Relaxed point defects in RuOs (Pmma)

Each is one defect in a periodic cell, named by the atoms that it adds and removes. Nearby atoms may have rearranged, and its site needn't be the most stable one. Unless it was free, the lattice is the bulk crystal's, which may come from another functional.

Cu in place of one Ru atom (CuOs24Ru23), relaxed in PBEsol:
48
Lattice="0 8.1173 -4.696 0 8.1173 4.696 8.5601 0 4.696" pbc="T T T"
Cu 1.07 8.117 -3.919
Os 1.07 4.062 -1.575
Os 1.07 6.771 -1.568
Os 1.07 9.464 -1.568
Os 1.07 12.173 -1.575
Ru 3.217 5.41 -0.78
Ru 3.211 8.117 -0.783
Ru 3.217 10.825 -0.78
Ru 1.07 2.713 0.774
Ru 1.07 5.414 0.778
Ru 5.35 5.41 0.784
Ru 1.07 8.117 0.779
Ru 5.343 8.117 0.784
Ru 1.07 10.82 0.778
Ru 5.35 10.824 0.784
Ru 1.07 13.522 0.774
Os 3.228 1.341 1.57
Os 3.209 4.06 1.572
Os 3.211 6.764 1.57
Os 7.472 6.776 1.57
Os 3.211 9.471 1.57
Os 7.472 9.459 1.57
Os 3.209 12.175 1.572
Os 3.228 14.893 1.57
Os 5.35 1.354 3.124
Os 5.35 4.059 3.127
Os 1.07 6.764 3.12
Os 5.35 6.764 3.124
Os 1.07 9.471 3.12
Os 5.35 9.471 3.124
Os 5.35 12.176 3.127
Os 5.35 14.881 3.124
Ru 7.495 2.701 3.915
Ru 3.205 5.416 3.915
Ru 7.483 5.41 3.916
Ru 3.232 8.117 3.928
Ru 7.489 8.117 3.913
Ru 3.205 10.818 3.915
Ru 7.483 10.825 3.916
Ru 7.495 13.534 3.915
Ru 5.35 5.41 5.48
Ru 5.357 8.117 5.48
Ru 5.35 10.824 5.48
Os 7.491 4.06 6.268
Os 7.489 6.764 6.266
Os 7.489 9.471 6.266
Os 7.491 12.175 6.268
Ru 7.468 8.117 8.624

Cu in place of one Os atom (CuOs23Ru24), relaxed in PBEsol:
48
Lattice="0 8.1173 -4.696 0 8.1173 4.696 8.5601 0 4.696" pbc="T T T"
Ru 1.076 8.114 -3.918
Os 1.075 4.063 -1.564
Os 1.075 6.765 -1.566
Cu 1.076 9.473 -1.572
Os 1.075 12.181 -1.566
Ru 3.218 5.413 -0.775
Ru 3.239 8.123 -0.784
Ru 3.239 10.823 -0.784
Ru 1.075 2.715 0.778
Ru 1.075 5.417 0.787
Ru 5.355 5.414 0.786
Ru 1.075 8.115 0.788
Ru 5.36 8.118 0.78
Ru 1.075 10.831 0.788
Ru 5.36 10.828 0.78
Ru 1.075 13.529 0.787
Os 3.245 1.356 1.574
Os 3.207 4.056 1.575
Os 3.219 6.766 1.575
Os 7.503 6.773 1.575
Os 3.203 9.473 1.557
Os 7.467 9.473 1.574
Os 3.219 12.181 1.575
Os 3.207 14.89 1.575
Os 5.358 1.356 3.123
Os 5.357 4.063 3.132
Os 1.075 6.766 3.132
Os 5.353 6.766 3.132
Os 1.075 9.473 3.131
Os 5.352 9.473 3.123
Os 5.353 12.181 3.132
Os 5.357 14.883 3.132
Ru 7.493 2.712 3.912
Ru 3.218 5.416 3.921
Ru 7.491 5.412 3.921
Ru 3.217 8.117 3.912
Ru 7.473 8.124 3.912
Ru 3.217 10.829 3.912
Ru 7.472 10.823 3.912
Ru 7.492 13.534 3.92
Ru 5.355 5.414 5.483
Ru 5.351 8.119 5.476
Ru 5.351 10.827 5.476
Os 7.503 4.056 6.271
Os 7.491 6.766 6.271
Os 7.509 9.473 6.253
Os 7.491 12.181 6.271
Ru 7.493 8.117 8.608
